Relaxed structures: amorphous Al0.8Sr0.2O1.4 on GaN

The learned potential PET-MAD made the insulator by melting and quenching. DFT then relaxed each cell, the stacks only partly.

A periodic stack with two interfaces, and hydrogen caps where the channel is cut (Al40Ga120H18N120O79Sr10), relaxed in r2SCAN:
387
Lattice="9.5674 5.5237 0 -9.5674 5.5237 0 0 0 47.6607" pbc="T T T"
Ga 3.253 5.573 -0.004
Ga -1.588 8.31 0.039
Ga 0.01 11.009 0.011
Ga 6.395 5.529 0.078
Ga -6.327 5.515 0.252
Ga 0.011 5.503 0.268
N -1.624 4.579 0.479
N 1.624 4.588 0.616
N -6.319 7.38 0.591
N -3.159 7.354 0.617
N 0.019 7.36 0.638
N 3.236 7.413 0.647
N 1.631 10.103 0.642
N -3.119 1.827 0.708
N 0.031 1.818 0.652
N -4.754 4.576 0.653
N 4.79 4.604 0.672
N -1.566 10.129 0.71
Ga -3.18 1.837 2.606
Ga -0.004 1.838 2.579
Ga 3.203 1.861 2.589
Ga -4.767 4.587 2.6
Ga -1.625 4.586 2.558
Ga 1.616 4.594 2.603
Ga 4.787 4.602 2.591
Ga 7.972 4.611 2.618
Ga -3.191 7.363 2.557
Ga -0.001 7.381 2.62
Ga 3.203 7.376 2.579
Ga 1.588 10.12 2.614
N 0 0 3.237
N -4.784 2.762 3.237
N -1.595 2.762 3.237
N 1.595 2.762 3.237
N 4.784 2.762 3.237
N -6.378 5.524 3.237
N -3.189 5.524 3.237
N 0 5.524 3.237
N 3.189 5.524 3.237
N 6.378 5.524 3.237
N -1.595 8.286 3.237
N 1.595 8.286 3.237
Ga 0 0 5.194
Ga -4.784 2.762 5.194
Ga -1.595 2.762 5.194
Ga 1.595 2.762 5.194
Ga 4.784 2.762 5.194
Ga -6.378 5.524 5.194
Ga -3.189 5.524 5.194
Ga 0 5.524 5.194
Ga 3.189 5.524 5.194
Ga 6.378 5.524 5.194
Ga -1.595 8.286 5.194
Ga 1.595 8.286 5.194
N -3.189 1.841 5.835
N 0 1.841 5.835
N 3.189 1.841 5.835
N -7.973 4.603 5.835
N -4.784 4.603 5.835
N -1.595 4.603 5.835
N 1.595 4.603 5.835
N 4.784 4.603 5.835
N 7.973 4.603 5.835
N -3.189 7.365 5.835
N 0 7.365 5.835
N 3.189 7.365 5.835
Ga -3.189 1.841 7.792
Ga 0 1.841 7.792
Ga 3.189 1.841 7.792
Ga -7.973 4.603 7.792
Ga -4.784 4.603 7.792
Ga -1.595 4.603 7.792
Ga 1.595 4.603 7.792
Ga 4.784 4.603 7.792
Ga 7.973 4.603 7.792
Ga -3.189 7.365 7.792
Ga 0 7.365 7.792
Ga 3.189 7.365 7.792
N 0 0 8.432
N -4.784 2.762 8.432
N -1.595 2.762 8.432
N 1.595 2.762 8.432
N 4.784 2.762 8.432
N -6.378 5.524 8.432
N -3.189 5.524 8.432
N 0 5.524 8.432
N 3.189 5.524 8.432
N 6.378 5.524 8.432
N -1.595 8.286 8.432
N 1.595 8.286 8.432
Ga 0 0 10.389
Ga -4.784 2.762 10.389
Ga -1.595 2.762 10.389
Ga 1.595 2.762 10.389
Ga 4.784 2.762 10.389
Ga -6.378 5.524 10.389
Ga -3.189 5.524 10.389
Ga 0 5.524 10.389
Ga 3.189 5.524 10.389
Ga 6.378 5.524 10.389
Ga -1.595 8.286 10.389
Ga 1.595 8.286 10.389
N -3.189 1.841 11.029
N 0 1.841 11.029
N 3.189 1.841 11.029
N -7.973 4.603 11.029
N -4.784 4.603 11.029
N -1.595 4.603 11.029
N 1.595 4.603 11.029
N 4.784 4.603 11.029
N 7.973 4.603 11.029
N -3.189 7.365 11.029
N 0 7.365 11.029
N 3.189 7.365 11.029
H -3.189 1.841 12.049
H 0 1.841 12.049
H 3.189 1.841 12.049
H -7.973 4.603 12.049
H -1.595 4.603 12.049
H 4.784 4.603 12.049
H -3.189 7.365 12.049
H 0 7.365 12.049
H 3.189 7.365 12.049
H -3.189 1.841 16.009
H 0 1.841 16.009
H 3.189 1.841 16.009
H -7.973 4.603 16.009
H -1.595 4.603 16.009
H 4.784 4.603 16.009
H -3.189 7.365 16.009
H 0 7.365 16.009
H 3.189 7.365 16.009
N -3.189 1.841 17.029
N 0 1.841 17.029
N 3.189 1.841 17.029
N -7.973 4.603 17.029
N -4.784 4.603 17.029
N -1.595 4.603 17.029
N 1.595 4.603 17.029
N 4.784 4.603 17.029
N 7.973 4.603 17.029
N -3.189 7.365 17.029
N 0 7.365 17.029
N 3.189 7.365 17.029
Ga 0 0 17.669
Ga -4.784 2.762 17.669
Ga -1.595 2.762 17.669
Ga 1.595 2.762 17.669
Ga 4.784 2.762 17.669
Ga -6.378 5.524 17.669
Ga -3.189 5.524 17.669
Ga 0 5.524 17.669
Ga 3.189 5.524 17.669
Ga 6.378 5.524 17.669
Ga -1.595 8.286 17.669
Ga 1.595 8.286 17.669
N 0 0 19.626
N -4.784 2.762 19.626
N -1.595 2.762 19.626
N 1.595 2.762 19.626
N 4.784 2.762 19.626
N -6.378 5.524 19.626
N -3.189 5.524 19.626
N 0 5.524 19.626
N 3.189 5.524 19.626
N 6.378 5.524 19.626
N -1.595 8.286 19.626
N 1.595 8.286 19.626
Ga -3.189 1.841 20.266
Ga 0 1.841 20.266
Ga 3.189 1.841 20.266
Ga -7.973 4.603 20.266
Ga -4.784 4.603 20.266
Ga -1.595 4.603 20.266
Ga 1.595 4.603 20.266
Ga 4.784 4.603 20.266
Ga 7.973 4.603 20.266
Ga -3.189 7.365 20.266
Ga 0 7.365 20.266
Ga 3.189 7.365 20.266
N -3.189 1.841 22.223
N 0 1.841 22.223
N 3.189 1.841 22.223
N -7.973 4.603 22.223
N -4.784 4.603 22.223
N -1.595 4.603 22.223
N 1.595 4.603 22.223
N 4.784 4.603 22.223
N 7.973 4.603 22.223
N -3.189 7.365 22.223
N 0 7.365 22.223
N 3.189 7.365 22.223
Ga 0 0 22.863
Ga -4.784 2.762 22.863
Ga -1.595 2.762 22.863
Ga 1.595 2.762 22.863
Ga 4.784 2.762 22.863
Ga -6.378 5.524 22.863
Ga -3.189 5.524 22.863
Ga 0 5.524 22.863
Ga 3.189 5.524 22.863
Ga 6.378 5.524 22.863
Ga -1.595 8.286 22.863
Ga 1.595 8.286 22.863
N 0 0 24.82
N -4.784 2.762 24.82
N -1.595 2.762 24.82
N 1.595 2.762 24.82
N 4.784 2.762 24.82
N -6.378 5.524 24.82
N -3.189 5.524 24.82
N 0 5.524 24.82
N 3.189 5.524 24.82
N 6.378 5.524 24.82
N -1.595 8.286 24.82
N 1.595 8.286 24.82
Ga -3.194 1.845 25.429
Ga 4.78 4.6 25.431
Ga 0.01 1.847 25.49
Ga 3.172 1.838 25.52
Ga -7.973 4.602 25.478
Ga -4.789 4.606 25.48
Ga -1.603 4.612 25.478
Ga 1.585 4.596 25.459
Ga -3.193 7.363 25.462
Ga -0.002 7.367 25.46
Ga 3.185 7.373 25.469
Ga -1.586 10.127 25.486
N 6.343 7.368 27.34
N 0.009 1.875 27.434
N -4.816 4.598 27.444
N -1.653 4.635 27.44
N 1.561 4.609 27.374
N 4.757 4.597 27.359
N -3.238 7.361 27.399
N -0.035 7.377 27.377
N 3.173 7.38 27.433
N 1.586 10.123 27.409
N 3.142 1.83 27.539
N 7.973 4.615 27.461
Ga 3.152 5.525 27.946
Ga -1.623 2.771 27.994
Ga 4.755 2.778 28.018
Ga -0.036 5.548 28.046
Ga 6.352 5.536 27.956
Ga 4.78 8.267 28.04
Ga 0.013 0.038 28.091
Ga -6.416 5.484 28.126
Ga -3.244 5.542 28.081
Ga -1.614 8.27 28.064
Ga 1.543 8.264 28.069
Ga 1.551 2.827 28.216
O -1.821 2.563 29.76
O 3.177 5.347 29.802
O 0.137 5.589 29.831
O 5.981 5.713 29.773
O -1.843 7.978 29.837
O -4.543 2.847 29.936
O 4.969 3.015 29.9
O -9.198 5.615 29.888
O 1.412 8.368 29.878
O 1.499 3.191 30.032
O -6.398 5.035 30.029
O -3.709 5.741 29.98
Al 4.684 4.69 30.5
Al 6.409 7.302 30.55
Al 1.508 9.975 30.541
Al 1.578 4.905 30.569
Al -3.337 7.439 30.557
Al -4.814 4.468 30.695
Sr -0.192 2.009 31.378
Sr -0.229 7.306 31.548
O 4.654 5.056 32.145
O 1.543 5.732 32.093
O 6.952 7.002 32.132
O -3.017 7.599 32.233
O 1.068 9.667 32.197
O -4.747 3.98 32.353
Sr 3.476 7.021 32.533
Sr 6.729 4.838 33.189
O 0.408 1.237 33.546
Al -8.705 5.066 33.647
Al -3.27 7.133 33.903
Al -4.325 4.17 34.039
O -4.599 5.967 34.272
O -1.671 6.384 34.271
O -7.196 5.018 34.535
O -0.435 9.841 34.591
O -3.834 8.575 34.69
O -2.794 3.803 34.835
Al 0.723 2.225 34.963
O -5.356 3.107 35.086
Al -1.447 4.843 35.102
Al -6.139 6.44 35.068
O 2.426 2.272 35.175
O 0.075 3.861 35.285
O 6.781 5.333 35.77
Al -6.587 4.044 35.904
Al 8.502 5.248 35.956
Sr -0.225 7.768 35.967
O -0.284 1.303 36.202
Al 5.923 3.761 36.268
O -6.026 5.575 36.646
Sr -3.515 2.115 36.691
O -1.03 5.504 36.737
O 1.818 8.859 36.948
Al 0.443 4.431 37.034
O -2.584 8.063 37.013
O 1.972 5.074 37.437
O -0.683 9.882 37.418
O 4.918 4.489 37.527
Al -2.142 6.55 37.794
Al -0.181 1.535 37.994
O -3.487 5.605 38.138
Al -6.549 6.351 38.148
Al 0.876 9.745 38.121
Al 3.3 4.182 38.214
O 3.119 2.473 38.275
O 0.074 3.228 38.252
O -8.337 5.954 38.392
O -1.79 1.208 38.632
O -0.77 7.095 38.754
O -3.961 2.996 39.085
Sr 6.908 4.299 39.194
Al -4.181 4.715 39.404
O -5.966 5.188 39.378
O 1.063 9.025 39.766
Al -2.764 1.986 39.923
O 3.165 4.54 40.01
Al -0.044 7.587 40.208
Al -7.149 4.487 40.499
Sr 0.577 3.996 40.57
O -4.123 8.281 40.575
O 5.934 6.201 40.707
O -3.296 5.382 40.857
O -1.817 2.976 41.003
Al 4.072 3.608 41.223
O -1.515 7.92 41.222
O 0.862 6.533 41.252
Sr 3.461 6.687 41.275
Al -3.179 7.093 41.41
O -6.042 3.612 41.458
O -7.992 5.712 41.459
O 8.147 5.068 41.6
Al -2.441 4.249 42.037
O 2.902 2.646 42.178
Al 0.014 0.171 42.354
O 4.581 4.813 42.45
Al 6.315 5.515 42.35
O -0.947 4.947 42.568
Al -7.14 6.624 42.743
Al -1.283 8.951 42.671
Al 0.141 6.241 42.911
Al -5.527 3.834 43.098
O -3.494 7.029 43.102
O -3.779 4.227 43.279
O 6.622 6.859 43.419
O 0.143 9.875 43.436
O 0.716 1.425 43.451
O 6.88 4.098 43.505
O -5.965 5.582 43.611
O -0.52 7.647 43.74
O 1.562 5.812 43.831
O 3.398 7.948 43.799
Al -4.131 5.822 44.107
Sr 3.128 3.952 44.329
Al 2.421 6.99 44.806
Al 0.019 8.987 44.955
Al 6.547 7.186 45.076
Al 0.24 1.502 45.163
Al 6.526 3.898 45.173
O -1.349 2.192 45.736
O 1.518 2.523 45.821
O 5.052 3.166 45.78
O -3.896 5.813 45.818
O 1.384 8.151 45.801
O 0.234 10.876 45.847
O -4.107 2.728 45.918
O 6.465 5.547 45.899
O 3.18 5.848 45.9
O -1.538 8.716 45.901
Ga -3.266 5.548 47.462
Ga -4.71 8.313 47.55
Ga -4.683 2.733 47.599
Ga -1.568 2.675 47.558
Ga 1.609 2.726 47.62
Ga 1.644 8.262 47.643

A periodic stack with two interfaces, and hydrogen caps where the channel is cut (Al40Ga120H18N120O79Sr10), relaxed in r2SCAN:
387
Lattice="9.5674 5.5237 0 -9.5674 5.5237 0 0 0 46.3167" pbc="T T T"
Ga 1.617 2.758 0.036
Ga 6.323 5.539 0.006
Ga -9.551 5.516 0.11
Ga -6.35 5.526 0.083
Ga 3.2 5.488 0.129
Ga 1.6 8.289 0.159
N -1.525 4.54 0.544
N -3.182 1.855 0.641
N -4.706 4.634 0.573
N 7.962 4.625 0.637
N -0.029 7.351 0.552
N 0.036 1.822 0.674
N 4.775 4.528 0.655
N -7.947 4.608 0.712
N 1.58 4.605 0.672
N -3.142 7.35 0.665
N -6.361 7.354 0.672
N 3.224 7.376 0.691
Ga -1.582 4.591 2.536
Ga -3.185 1.846 2.583
Ga 0.001 1.846 2.604
Ga 3.193 1.847 2.604
Ga -7.97 4.61 2.642
Ga -4.763 4.608 2.566
Ga 1.583 4.605 2.602
Ga 4.785 4.586 2.599
Ga 7.966 4.602 2.587
Ga -3.184 7.362 2.587
Ga -0.019 7.354 2.561
Ga 3.202 7.369 2.623
N 0 0 3.237
N -4.784 2.762 3.237
N -1.595 2.762 3.237
N 1.595 2.762 3.237
N 4.784 2.762 3.237
N -6.378 5.524 3.237
N -3.189 5.524 3.237
N 0 5.524 3.237
N 3.189 5.524 3.237
N 6.378 5.524 3.237
N -1.595 8.286 3.237
N 1.595 8.286 3.237
Ga 0 0 5.194
Ga -4.784 2.762 5.194
Ga -1.595 2.762 5.194
Ga 1.595 2.762 5.194
Ga 4.784 2.762 5.194
Ga -6.378 5.524 5.194
Ga -3.189 5.524 5.194
Ga 0 5.524 5.194
Ga 3.189 5.524 5.194
Ga 6.378 5.524 5.194
Ga -1.595 8.286 5.194
Ga 1.595 8.286 5.194
N -3.189 1.841 5.835
N 0 1.841 5.835
N 3.189 1.841 5.835
N -7.973 4.603 5.835
N -4.784 4.603 5.835
N -1.595 4.603 5.835
N 1.595 4.603 5.835
N 4.784 4.603 5.835
N 7.973 4.603 5.835
N -3.189 7.365 5.835
N 0 7.365 5.835
N 3.189 7.365 5.835
Ga -3.189 1.841 7.792
Ga 0 1.841 7.792
Ga 3.189 1.841 7.792
Ga -7.973 4.603 7.792
Ga -4.784 4.603 7.792
Ga -1.595 4.603 7.792
Ga 1.595 4.603 7.792
Ga 4.784 4.603 7.792
Ga 7.973 4.603 7.792
Ga -3.189 7.365 7.792
Ga 0 7.365 7.792
Ga 3.189 7.365 7.792
N 0 0 8.432
N -4.784 2.762 8.432
N -1.595 2.762 8.432
N 1.595 2.762 8.432
N 4.784 2.762 8.432
N -6.378 5.524 8.432
N -3.189 5.524 8.432
N 0 5.524 8.432
N 3.189 5.524 8.432
N 6.378 5.524 8.432
N -1.595 8.286 8.432
N 1.595 8.286 8.432
Ga 0 0 10.389
Ga -4.784 2.762 10.389
Ga -1.595 2.762 10.389
Ga 1.595 2.762 10.389
Ga 4.784 2.762 10.389
Ga -6.378 5.524 10.389
Ga -3.189 5.524 10.389
Ga 0 5.524 10.389
Ga 3.189 5.524 10.389
Ga 6.378 5.524 10.389
Ga -1.595 8.286 10.389
Ga 1.595 8.286 10.389
N -3.189 1.841 11.029
N 0 1.841 11.029
N 3.189 1.841 11.029
N -7.973 4.603 11.029
N -4.784 4.603 11.029
N -1.595 4.603 11.029
N 1.595 4.603 11.029
N 4.784 4.603 11.029
N 7.973 4.603 11.029
N -3.189 7.365 11.029
N 0 7.365 11.029
N 3.189 7.365 11.029
H -3.189 1.841 12.049
H 0 1.841 12.049
H 3.189 1.841 12.049
H -7.973 4.603 12.049
H -1.595 4.603 12.049
H 4.784 4.603 12.049
H -3.189 7.365 12.049
H 0 7.365 12.049
H 3.189 7.365 12.049
H -3.189 1.841 16.009
H 0 1.841 16.009
H 3.189 1.841 16.009
H -7.973 4.603 16.009
H -1.595 4.603 16.009
H 4.784 4.603 16.009
H -3.189 7.365 16.009
H 0 7.365 16.009
H 3.189 7.365 16.009
N -3.189 1.841 17.029
N 0 1.841 17.029
N 3.189 1.841 17.029
N -7.973 4.603 17.029
N -4.784 4.603 17.029
N -1.595 4.603 17.029
N 1.595 4.603 17.029
N 4.784 4.603 17.029
N 7.973 4.603 17.029
N -3.189 7.365 17.029
N 0 7.365 17.029
N 3.189 7.365 17.029
Ga 0 0 17.669
Ga -4.784 2.762 17.669
Ga -1.595 2.762 17.669
Ga 1.595 2.762 17.669
Ga 4.784 2.762 17.669
Ga -6.378 5.524 17.669
Ga -3.189 5.524 17.669
Ga 0 5.524 17.669
Ga 3.189 5.524 17.669
Ga 6.378 5.524 17.669
Ga -1.595 8.286 17.669
Ga 1.595 8.286 17.669
N 0 0 19.626
N -4.784 2.762 19.626
N -1.595 2.762 19.626
N 1.595 2.762 19.626
N 4.784 2.762 19.626
N -6.378 5.524 19.626
N -3.189 5.524 19.626
N 0 5.524 19.626
N 3.189 5.524 19.626
N 6.378 5.524 19.626
N -1.595 8.286 19.626
N 1.595 8.286 19.626
Ga -3.189 1.841 20.266
Ga 0 1.841 20.266
Ga 3.189 1.841 20.266
Ga -7.973 4.603 20.266
Ga -4.784 4.603 20.266
Ga -1.595 4.603 20.266
Ga 1.595 4.603 20.266
Ga 4.784 4.603 20.266
Ga 7.973 4.603 20.266
Ga -3.189 7.365 20.266
Ga 0 7.365 20.266
Ga 3.189 7.365 20.266
N -3.189 1.841 22.223
N 0 1.841 22.223
N 3.189 1.841 22.223
N -7.973 4.603 22.223
N -4.784 4.603 22.223
N -1.595 4.603 22.223
N 1.595 4.603 22.223
N 4.784 4.603 22.223
N 7.973 4.603 22.223
N -3.189 7.365 22.223
N 0 7.365 22.223
N 3.189 7.365 22.223
Ga 0 0 22.863
Ga -4.784 2.762 22.863
Ga -1.595 2.762 22.863
Ga 1.595 2.762 22.863
Ga 4.784 2.762 22.863
Ga -6.378 5.524 22.863
Ga -3.189 5.524 22.863
Ga 0 5.524 22.863
Ga 3.189 5.524 22.863
Ga 6.378 5.524 22.863
Ga -1.595 8.286 22.863
Ga 1.595 8.286 22.863
N 0 0 24.82
N -4.784 2.762 24.82
N -1.595 2.762 24.82
N 1.595 2.762 24.82
N 4.784 2.762 24.82
N -6.378 5.524 24.82
N -3.189 5.524 24.82
N 0 5.524 24.82
N 3.189 5.524 24.82
N 6.378 5.524 24.82
N -1.595 8.286 24.82
N 1.595 8.286 24.82
Ga 7.97 4.605 25.432
Ga 0.008 7.369 25.445
Ga 3.201 7.366 25.428
Ga 1.588 10.128 25.449
Ga -3.184 1.841 25.457
Ga -0.006 1.839 25.49
Ga 3.18 1.851 25.466
Ga -4.783 4.61 25.497
Ga -1.606 4.603 25.49
Ga 1.592 4.607 25.484
Ga 4.786 4.598 25.474
Ga -3.212 7.364 25.494
N 3.248 7.378 27.334
N -3.175 1.837 27.388
N 3.111 1.876 27.402
N -1.642 4.617 27.448
N 4.784 4.6 27.424
N 7.941 4.593 27.356
N 0.026 7.398 27.385
N 1.561 10.129 27.385
N -0.039 1.821 27.46
N -4.815 4.64 27.498
N 1.573 4.636 27.457
N -3.265 7.385 27.459
Ga -1.607 8.286 27.941
Ga -4.745 2.768 28.041
Ga 6.375 5.521 28.014
Ga -6.447 5.572 28.008
Ga -0.041 5.565 28.044
Ga 3.214 5.558 28.032
Ga 1.675 8.266 27.971
Ga -0.062 11.002 28.046
Ga -1.626 2.773 28.098
Ga 1.521 2.801 28.099
Ga 4.671 2.79 28.144
Ga -3.226 5.554 28.185
O -6.944 5.75 29.838
O -0.248 5.822 29.843
O 3.311 5.857 29.809
O -1.636 8.228 29.797
O 2.249 8.488 29.753
O -4.433 2.569 29.87
O -1.706 2.63 29.945
O 3.976 2.872 29.87
O 6.697 5.487 29.863
O -0.114 10.46 29.868
O 1.215 2.855 29.972
O -3.124 5.776 30.032
Al 1.52 9.963 30.355
Al -1.648 6.6 30.511
Al 3.74 7.326 30.652
Al -1.904 9.738 30.715
Al 2.421 1.728 30.807
Al 6.6 7.039 30.821
Al -0.372 2.514 31.176
Sr 1.555 5.229 31.251
Al 4.499 3.223 31.539
O -3.331 8.904 31.668
O -1.494 1.202 31.908
O 0.955 1.483 31.944
O 5.18 6.777 31.926
O -5.929 7.282 32.082
O 2.705 7.336 32.094
O 1.508 10.021 32.083
Sr -4.286 5.508 32.247
O -0.302 3.949 32.265
O -1.584 6.676 32.328
O -1.1 9.596 32.316
Al -0.121 0.088 32.505
O 3.576 4.417 32.508
Al 2.377 8.818 32.974
Al -2.295 8.309 33.08
Al 4.258 5.911 33.152
Al -0.98 5.218 33.293
O -5.707 3.923 33.746
O -3.84 7.617 33.879
O -2.466 4.662 34.035
Sr 1.237 2.736 34.158
O 1.236 8.347 34.234
O -9.434 5.595 34.289
O 0.438 5.564 34.35
O 5.299 5.027 34.391
O 3.338 6.754 34.55
Al 4.83 3.337 34.734
O -1.55 8.613 34.734
Al 0.034 9.433 34.856
Al 1.567 6.76 34.968
Al 4.188 8.279 35.026
O -3.698 2.224 35.09
O -0.946 2.327 35.191
Al -2.302 3.374 35.253
O 3.266 3.007 35.456
Al 5.871 6.063 35.715
Sr -4.388 5.786 35.878
Al -0.496 0.721 35.983
O 7.414 5.399 36.146
Al -2.252 9.097 36.337
O -3.992 8.61 36.417
O 0.121 9.956 36.5
O -5.765 3.444 36.578
O -2.621 4.325 36.722
O 1.431 7.107 36.673
O 0.443 1.533 37.231
Al 3.825 2.863 37.155
O 5.022 6.218 37.185
Sr -0.683 5.846 37.426
Al 2.548 8.185 37.545
O -5.949 6.67 37.597
O -1.431 8.213 37.567
Al -0.175 9.363 38.247
Sr -3.624 2.732 38.367
O 3.5 4.05 38.374
O 1.784 9.577 38.47
Al 4.145 5.701 38.597
Al -6.964 5.742 38.701
O 3.179 7.196 38.848
Al -0.141 1.404 38.858
O 8.727 5.326 38.915
O -1.28 2.583 39.512
O 1.425 1.131 39.717
O -0.939 5.472 39.78
O -0.472 8.294 39.923
O 5.139 5.57 40.027
O -3.315 7.061 40.079
O -5.987 5.531 40.227
O -3.433 4.135 40.41
Sr 7.22 4.507 40.445
Al -1.615 4.013 40.481
Al -1.57 6.976 40.451
Al -4.249 5.691 40.722
Sr 1.828 8.172 40.672
Sr 4.05 3.532 40.837
Al -7.612 6.12 41.321
O 1.922 4.243 42.14
O -1.403 3.944 42.232
O -7.81 4.594 42.169
O 0.515 1.508 42.276
O 2.964 1.753 42.29
O -1.571 6.78 42.26
O -3.516 8.877 42.4
O -4.257 6.066 42.478
O 2.477 6.926 42.536
O 7.715 5.62 42.583
Sr -3.276 2.323 42.768
Al 1.581 2.742 42.902
Al -1.274 5.335 43.263
Al 1.811 5.469 43.336
Al -3.032 7.34 43.348
Al -0.642 0.988 43.48
Al -5.564 6.563 43.519
Al 6.801 4.437 43.554
Al 1.637 10.098 43.889
Al 3.13 7.478 44.047
O 0.231 5.468 44.231
O 4.618 8.252 44.443
O -2.026 8.574 44.441
O -1.46 2.2 44.457
O -6.53 5.484 44.514
O -2.527 5.79 44.452
O -4.62 7.604 44.539
O 1.708 2.869 44.576
O 5.972 5.549 44.559
O 1.803 8.512 44.623
O 0.207 10.894 44.551
O 2.939 5.817 44.667
Ga -1.546 2.663 46.239
Ga 0.053 5.496 46.185
Ga -3.068 5.554 46.232
Ga -1.633 8.328 46.239
Ga -4.747 2.777 46.302
Ga -4.753 8.204 46.3
